Relaxed structures: Pbam Ca2SnO4(101) on I41/amd YVO4(110)

1 cell of Ca2SnO4(101) on 2 of YVO4(110), with [10-1] along [001]; the film is strained by +3.8% and −5.0% in the plane and +1.0% along its normal. The learned potential PET-MAD placed the film on the substrate, for up to three pairs of terminations. DFT then relaxed up to 6 Å on each side of the interface, with the rest of the substrate held and the rest of the film rigid, and the same atoms of each slab alone.

The interface (26 Ca, 116 O, 13 Sn, 16 V and 16 Y atoms), relaxed in r2SCAN+rVV10:
187
Lattice="3.3322 5.3275 0 -8.5175 5.3275 0 0 0 51.84" pbc="T T F"
O -1.31 1.211 6.546
O -1.274 4.115 6.538
O -3.902 6.539 6.546
O -3.866 9.442 6.538
V -1.297 2.665 7.409
V -3.89 7.992 7.409
Y -5.558 5.328 7.638
Y 0.367 5.328 7.638
O -2.73 2.297 8.359
O 0.129 3.033 8.369
O -5.323 7.624 8.359
O -2.464 8.361 8.369
O -3.978 4.912 9.136
O 1.947 4.912 9.136
O -7.138 5.749 9.13
O -1.214 5.749 9.13
V 0 0.001 10.047
Y -4.259 2.664 9.994
Y 1.666 2.664 9.994
V -2.593 5.328 10.047
O -0.196 1.411 10.968
O -2.392 3.914 10.961
O -2.789 6.738 10.968
O -4.984 9.241 10.961
O -5.355 3.912 11.617
O 0.569 3.912 11.617
O -5.753 6.742 11.615
O 0.172 6.742 11.615
Y -1.296 2.664 12.547
V -5.555 5.327 12.547
V 0.37 5.327 12.547
Y -3.889 7.991 12.547
O -6.923 4.892 13.476
O -0.998 4.892 13.476
O -4.187 5.763 13.476
O 1.738 5.763 13.476
O 0.298 2.228 14.13
O -2.891 3.099 14.13
O -2.294 7.556 14.13
O -5.484 8.427 14.13
Y 0 0 15.059
V -4.259 2.664 15.059
V 1.666 2.664 15.059
Y -2.593 5.327 15.059
O -4.466 4.084 15.988
O 1.459 4.084 15.988
O -6.644 6.571 15.988
O -0.719 6.571 15.988
O -1.089 1.244 16.642
O -1.503 4.084 16.642
O -3.682 6.571 16.642
O -4.096 9.412 16.642
V -1.296 2.664 17.57
Y -5.555 5.327 17.57
Y 0.37 5.327 17.57
V -3.889 7.991 17.57
O -2.664 2.228 18.499
O 0.071 3.099 18.499
O -5.257 7.556 18.499
O -2.521 8.427 18.499
O -3.96 4.892 19.153
O 1.964 4.892 19.153
O -7.15 5.763 19.153
O -1.225 5.763 19.153
V 0 0 20.082
Y -4.259 2.664 20.082
Y 1.666 2.664 20.082
V -2.593 5.327 20.082
O -0.228 1.416 21.005
O -2.387 3.904 21
O -2.795 6.752 20.997
O -4.943 9.237 20.99
O 0.471 3.909 21.593
O -5.723 6.711 21.646
O 0.037 6.757 21.709
O -5.222 3.907 21.782
Y -1.405 2.579 22.544
V 0.248 5.28 22.56
Y -3.761 8.05 22.613
V -5.456 5.382 22.677
O 1.65 5.676 23.399
O -1.031 4.752 23.585
O -6.878 4.95 23.558
O -4.155 5.962 23.598
O -5.629 8.626 23.755
O 0.225 2.045 24.042
O -2.594 2.593 24.611
O -2.106 8.091 24.582
V -6.825 7.948 24.738
Y 3.196 5.296 25.006
V -4.062 2.692 25.52
O 1.105 3.967 25.687
O -6.104 6.762 25.665
Y -1.267 4.271 25.789
O -3.536 4.22 26.303
O -0.956 6.496 26.412
O -4.769 9.048 26.504
Ca -3.744 6.996 26.582
O 0.265 1.066 27.054
Sn -6.938 4.929 27.636
Ca 1.709 2.947 27.692
O -2.45 8.616 27.793
O -1.133 3.756 27.918
O -5.46 6.241 28.307
Ca -3.727 4.058 28.587
O 1.325 5.006 28.631
Ca -0.955 1.636 28.95
Sn -0.575 5.431 29
O -2.514 5.869 29.218
O -7.541 4.782 29.578
O -0.009 7.349 29.684
O 1.115 2.345 29.923
Ca -2.806 8.013 30.013
Sn -6.124 6.146 30.365
Ca 2.338 4.19 30.583
O -4.899 4.549 30.675
O -0.455 4.9 31.001
O -4.742 7.5 31.16
O -1.216 0.989 31.373
Ca -2.868 5.279 31.525
Sn 0.175 6.774 31.764
Ca -0.119 2.861 31.969
O -1.786 7.206 32.107
O -6.746 6.035 32.379
O -2.541 3.268 32.569
O 1.891 3.627 32.818
Ca -5.343 4.025 32.961
Sn -5.357 7.395 33.188
Ca 3.148 5.436 33.415
O -4.087 5.836 33.559
O 0.34 6.191 33.806
O -3.968 8.774 34.003
O -0.408 2.258 34.251
Ca -2.053 6.583 34.397
Sn -2.359 2.716 34.623
Ca 0.669 4.178 34.847
O -4.31 3.177 34.992
O -5.932 7.318 35.243
O -1.727 4.57 35.439
O 2.705 4.928 35.688
Ca -4.529 5.326 35.831
Sn -4.543 8.696 36.058
Ca 0.63 1.41 36.285
O -3.273 7.137 36.429
O -2.179 2.164 36.676
O -6.486 4.748 36.873
O 0.406 3.559 37.121
Ca -1.239 7.884 37.267
Sn -1.545 4.017 37.492
Ca 1.483 5.48 37.717
O -3.496 4.479 37.862
O -5.118 8.619 38.113
O -0.913 5.871 38.309
O 0.187 0.902 38.557
Ca -3.715 6.627 38.701
Sn -7.061 4.67 38.928
Ca 1.444 2.711 39.154
O -2.459 8.438 39.299
O -1.365 3.466 39.546
O -5.672 6.049 39.743
O 1.22 4.843 39.983
Ca -3.789 3.909 40.165
Sn -0.745 5.292 40.342
Ca -1.018 1.427 40.553
O -2.671 5.775 40.757
O -0.047 7.169 41.035
O -4.359 9.909 40.952
O 0.945 2.179 41.419
Ca -2.927 7.907 41.569
Sn -6.308 5.926 41.795
Ca 2.192 3.984 42.004
O -5.029 4.397 42.21
O -0.48 4.785 42.398
O -4.925 7.347 42.489
O 2.019 6.075 42.992
Sn 0.074 6.74 43.032
Ca -2.952 5.134 43.234
Ca -0.248 2.765 43.453
O -1.825 7.065 43.532
O -6.969 5.944 43.823
O -2.539 3.029 43.955
O 1.728 3.383 44.362
Sn -5.364 7.233 44.506
Ca -5.471 3.739 44.587
Ca 3.086 5.082 44.888
O -4.378 5.623 45.016
O -4.2 8.668 45.285

The strained slab of Pbam Ca2SnO4(101) alone (26 Ca, 52 O and 13 Sn atoms), relaxed in r2SCAN+rVV10:
91
Lattice="3.3322 5.3275 0 -8.5175 5.3275 0 0 0 32" pbc="T T F"
O -4.907 8.738 6.799
O 0.465 1.119 7.038
Ca -3.674 6.996 7.174
Ca 1.547 3.003 7.486
Sn -7.066 4.843 7.554
O -2.316 8.691 7.696
O -1.362 3.704 8.124
O -5.46 6.12 8.229
O 1.239 5.01 8.518
Ca -3.663 3.97 8.602
Ca -0.949 1.599 8.832
Sn -0.651 5.331 9.024
O -2.594 5.992 9.05
O -7.508 4.733 9.561
O -0.112 7.28 9.662
O 1.124 2.348 9.838
Ca -2.763 8.078 10.046
Sn -6.115 6.146 10.257
Ca 2.349 4.163 10.485
O -4.856 4.562 10.635
O -0.532 4.896 11.015
O -4.732 7.489 11.1
O -1.241 0.966 11.296
Ca -2.897 5.31 11.503
Sn 0.164 6.772 11.717
Ca -0.118 2.831 11.889
O -1.803 7.222 12.07
O -6.749 6.039 12.299
O -2.554 3.271 12.51
O 1.878 3.629 12.758
Ca -5.356 4.027 12.902
Sn -5.37 7.397 13.129
Ca 3.135 5.438 13.355
O -4.1 5.838 13.499
O 0.327 6.192 13.747
O -3.981 8.776 13.944
O -0.421 2.26 14.191
Ca -2.066 6.585 14.338
Sn -2.372 2.718 14.563
Ca 0.656 4.18 14.787
O -4.323 3.179 14.933
O -5.944 7.32 15.184
O -1.74 4.572 15.38
O 2.692 4.93 15.628
Ca -4.542 5.328 15.771
Sn -4.556 8.698 15.998
Ca 0.617 1.412 16.225
O -3.286 7.139 16.369
O -2.191 2.166 16.617
O -6.499 4.75 16.813
O 0.393 3.561 17.061
Ca -1.252 7.886 17.207
Sn -1.558 4.019 17.433
Ca 1.47 5.482 17.657
O -3.509 4.481 17.803
O -5.13 8.621 18.054
O -0.926 5.873 18.249
O 0.174 0.904 18.498
Ca -3.728 6.63 18.641
Sn -7.074 4.672 18.868
Ca 1.431 2.713 19.095
O -2.472 8.441 19.239
O -1.377 3.468 19.486
O -5.685 6.051 19.683
O 1.207 4.845 19.924
Ca -3.802 3.91 20.106
Sn -0.758 5.294 20.282
Ca -1.031 1.429 20.493
O -2.684 5.777 20.697
O -4.372 9.911 20.892
O -0.06 7.171 20.975
O 0.932 2.181 21.36
Ca -2.94 7.909 21.51
Sn -6.321 5.928 21.736
Ca 2.179 3.986 21.945
O -5.041 4.399 22.15
O -0.493 4.787 22.338
O -4.938 7.349 22.43
O 2.006 6.077 22.933
Sn 0.061 6.742 22.972
Ca -2.965 5.136 23.175
Ca -0.261 2.767 23.393
O -1.838 7.067 23.472
O -6.982 5.946 23.763
O -2.552 3.031 23.896
O 1.715 3.385 24.302
Sn -5.377 7.235 24.447
Ca -5.484 3.741 24.528
Ca 3.073 5.084 24.828
O -4.391 5.625 24.957
O -4.213 8.67 25.226
